Relaxed crystal structures

ScRh2B2C (I4/mmm), relaxed in r2SCAN:
{"group": "I4/mmm", "cell": {"a": 3.694, "c": 10.323}, "sites": [["Sc", "2a", 0, 0, 0], ["Rh", "4d", 0, 0.5, 0.25], ["B", "4e", 0, 0, 0.3565], ["C", "2b", 0, 0, 0.5]]}

YbRh2B2C (I4/mmm), relaxed in r2SCAN:
{"group": "I4/mmm", "cell": {"a": 3.754, "c": 10.373}, "sites": [["Yb", "2a", 0, 0, 0], ["Rh", "4d", 0, 0.5, 0.25], ["B", "4e", 0, 0, 0.3569], ["C", "2b", 0, 0, 0.5]]}
